Relaxed surfaces of Li2Te2O5 (P21/c)

Miller indices refer to the conventional cell with roughly a = 10.4 Å, b = 4.8 Å, c = 12.1 Å, beta = 122.4°. A slab's termination, or an adsorbate's site, needn't be the most stable one. Unless it was free, the lattice is the bulk crystal's, which may come from another functional.

A (100) slab (8 Li, 20 O and 8 Te atoms), relaxed in r2SCAN:
36
Lattice="4.7921 0 0 0 12.1205 0 0 0 20.849" pbc="T T F"
O 2.343 4.482 7.156
O 0.053 10.542 7.156
Te 0.851 0.112 7.799
Te 3.204 2.84 7.796
Te 1.545 6.172 7.799
Te 3.984 8.9 7.796
O 3.957 0.725 8.37
O 1.549 2.187 8.423
O 3.231 6.785 8.37
O 0.847 8.248 8.423
O 3.729 3.518 9.442
O 1.016 5.504 9.448
O 3.459 9.579 9.442
O 1.38 11.564 9.448
Li 0.879 3.515 9.763
Li 3.819 5.509 9.769
Li 1.517 9.576 9.763
Li 3.369 11.569 9.769
Li 1.423 0.551 11.08
Li 3.275 2.545 11.086
Li 0.973 6.612 11.08
Li 3.913 8.605 11.086
O 3.412 0.557 11.401
O 1.333 2.542 11.407
O 3.776 6.617 11.401
O 1.063 8.602 11.407
O 3.945 3.873 12.426
O 3.243 9.933 12.426
O 1.561 5.335 12.479
O 0.835 11.395 12.479
Te 0.808 3.221 13.053
Te 3.248 5.948 13.05
Te 1.588 9.281 13.053
Te 3.941 12.009 13.05
O 4.739 1.578 13.693
O 2.449 7.639 13.693

A (100) slab with OH added as an adsorbate (1 H, 16 Li, 41 O and 16 Te atoms, net moment 1 μB), relaxed in r2SCAN with the first 36 atoms held:
74
Lattice="9.5842 0 0 0 12.1205 0 0 0 20.849" pbc="T T F"
O 2.343 4.482 5.906
O 7.135 4.482 5.906
O 0.053 10.542 5.906
O 4.845 10.542 5.906
Te 0.851 0.112 6.549
Te 5.644 0.112 6.549
Te 3.204 2.84 6.546
Te 7.997 2.84 6.546
Te 1.545 6.172 6.549
Te 6.337 6.172 6.549
Te 3.984 8.9 6.546
Te 8.776 8.9 6.546
O 3.957 0.725 7.12
O 8.749 0.725 7.12
O 3.231 6.785 7.12
O 8.023 6.785 7.12
O 1.549 2.187 7.173
O 6.342 2.187 7.173
O 0.847 8.248 7.173
O 5.639 8.248 7.173
O 3.729 3.518 8.192
O 8.521 3.518 8.192
O 1.016 5.504 8.198
O 5.808 5.504 8.198
O 3.459 9.579 8.192
O 8.251 9.579 8.192
O 1.38 11.564 8.198
O 6.172 11.564 8.198
Li 0.879 3.515 8.513
Li 5.671 3.515 8.513
Li 3.819 5.509 8.519
Li 8.611 5.509 8.519
Li 1.517 9.576 8.513
Li 6.309 9.576 8.513
Li 3.369 11.569 8.519
Li 8.161 11.569 8.519
Li 6.204 0.55 9.812
Li 8.092 2.504 9.771
Li 5.756 6.621 9.821
Li 3.899 8.62 9.848
Li 8.722 8.611 9.834
Li 1.428 0.544 9.868
Li 3.257 2.563 9.868
Li 1.006 6.593 9.853
O 8.188 0.518 10.13
O 6.174 2.557 10.097
O 8.599 6.641 10.15
O 3.431 0.588 10.177
O 1.261 2.534 10.17
O 3.742 6.582 10.171
O 1.074 8.62 10.16
O 5.841 8.593 10.154
O 8.647 3.953 11.043
O 6.339 5.359 11.219
O 3.245 9.922 11.228
O 8.029 9.936 11.181
O 5.626 11.354 11.187
O 4.042 3.83 11.27
O 1.622 5.197 11.315
O 0.818 11.442 11.298
Te 0.698 3.178 11.812
Te 5.77 3.226 11.773
Te 3.287 5.928 11.849
Te 8.052 5.941 11.78
Te 1.589 9.272 11.821
Te 6.363 9.274 11.801
Te 8.673 11.985 11.796
Te 3.996 12.06 11.827
O 4.983 1.538 12.419
O 9.254 1.676 12.44
O 2.387 7.58 12.44
O 7.237 7.638 12.425
H 3.046 2.874 12.463
O 2.259 2.424 12.833

A (100) slab (16 Li, 40 O and 16 Te atoms), relaxed in HSE06+D4 with the first 36 atoms held:
72
Lattice="9.5842 0 0 0 12.1205 0 0 0 20.849" pbc="T T F"
O 2.343 4.482 5.906
O 7.135 4.482 5.906
O 0.053 10.542 5.906
O 4.845 10.542 5.906
Te 0.851 0.112 6.549
Te 5.644 0.112 6.549
Te 3.204 2.84 6.546
Te 7.997 2.84 6.546
Te 1.545 6.172 6.549
Te 6.337 6.172 6.549
Te 3.984 8.9 6.546
Te 8.776 8.9 6.546
O 3.957 0.725 7.12
O 8.749 0.725 7.12
O 3.231 6.785 7.12
O 8.023 6.785 7.12
O 1.549 2.187 7.173
O 6.342 2.187 7.173
O 0.847 8.248 7.173
O 5.639 8.248 7.173
O 3.729 3.518 8.192
O 8.521 3.518 8.192
O 1.016 5.504 8.198
O 5.808 5.504 8.198
O 3.459 9.579 8.192
O 8.251 9.579 8.192
O 1.38 11.564 8.198
O 6.172 11.564 8.198
Li 0.879 3.515 8.513
Li 5.671 3.515 8.513
Li 3.819 5.509 8.519
Li 8.611 5.509 8.519
Li 1.517 9.576 8.513
Li 6.309 9.576 8.513
Li 3.369 11.569 8.519
Li 8.161 11.569 8.519
Li 1.435 0.559 9.805
Li 6.227 0.559 9.805
Li 3.26 2.55 9.81
Li 8.052 2.55 9.81
Li 0.961 6.619 9.805
Li 5.753 6.619 9.805
Li 3.928 8.61 9.81
Li 8.72 8.61 9.81
O 3.412 0.566 10.122
O 8.204 0.566 10.122
O 1.335 2.542 10.132
O 6.127 2.542 10.132
O 3.776 6.627 10.122
O 8.568 6.627 10.122
O 1.061 8.603 10.132
O 5.853 8.603 10.132
O 3.945 3.881 11.138
O 8.737 3.881 11.138
O 3.243 9.942 11.138
O 8.035 9.942 11.138
O 1.56 5.34 11.191
O 6.352 5.34 11.191
O 0.836 11.4 11.191
O 5.628 11.4 11.191
Te 0.792 3.225 11.757
Te 5.584 3.225 11.757
Te 3.232 5.956 11.753
Te 8.024 5.956 11.753
Te 1.604 9.286 11.757
Te 6.396 9.286 11.757
Te 3.956 12.016 11.753
Te 8.748 12.016 11.753
O 4.737 1.585 12.391
O 9.529 1.585 12.391
O 2.451 7.645 12.391
O 7.243 7.645 12.391

A (100) slab with OH added as an adsorbate (1 H, 16 Li, 41 O and 16 Te atoms, net moment 1 μB), relaxed in HSE06+D4 with the first 36 atoms held:
74
Lattice="9.5842 0 0 0 12.1205 0 0 0 20.849" pbc="T T F"
O 2.343 4.482 5.906
O 7.135 4.482 5.906
O 0.053 10.542 5.906
O 4.845 10.542 5.906
Te 0.851 0.112 6.549
Te 5.644 0.112 6.549
Te 3.204 2.84 6.546
Te 7.997 2.84 6.546
Te 1.545 6.172 6.549
Te 6.337 6.172 6.549
Te 3.984 8.9 6.546
Te 8.776 8.9 6.546
O 3.957 0.725 7.12
O 8.749 0.725 7.12
O 3.231 6.785 7.12
O 8.023 6.785 7.12
O 1.549 2.187 7.173
O 6.342 2.187 7.173
O 0.847 8.248 7.173
O 5.639 8.248 7.173
O 3.729 3.518 8.192
O 8.521 3.518 8.192
O 1.016 5.504 8.198
O 5.808 5.504 8.198
O 3.459 9.579 8.192
O 8.251 9.579 8.192
O 1.38 11.564 8.198
O 6.172 11.564 8.198
Li 0.879 3.515 8.513
Li 5.671 3.515 8.513
Li 3.819 5.509 8.519
Li 8.611 5.509 8.519
Li 1.517 9.576 8.513
Li 6.309 9.576 8.513
Li 3.369 11.569 8.519
Li 8.161 11.569 8.519
Li 8.079 2.503 9.749
Li 1.443 0.546 9.845
Li 6.22 0.551 9.79
Li 3.252 2.563 9.843
Li 0.987 6.595 9.828
Li 5.741 6.622 9.801
Li 3.911 8.624 9.826
Li 8.731 8.608 9.81
O 8.184 0.525 10.103
O 3.429 0.591 10.149
O 1.275 2.539 10.146
O 6.177 2.555 10.07
O 3.746 6.587 10.143
O 8.604 6.639 10.121
O 1.069 8.617 10.133
O 5.837 8.592 10.128
O 8.651 3.953 11.013
O 8.029 9.941 11.138
O 5.627 11.352 11.149
O 4.043 3.832 11.235
O 6.341 5.356 11.179
O 3.242 9.926 11.189
O 1.617 5.2 11.277
O 0.815 11.438 11.252
Te 5.755 3.225 11.729
Te 8.037 5.942 11.733
Te 8.688 11.99 11.749
Te 0.692 3.186 11.766
Te 3.266 5.935 11.802
Te 1.599 9.275 11.773
Te 6.382 9.275 11.754
Te 4.012 12.062 11.779
O 4.98 1.538 12.361
O 9.274 1.672 12.377
H 3.03 2.917 12.408
O 2.386 7.586 12.385
O 7.244 7.64 12.364
O 2.246 2.485 12.804
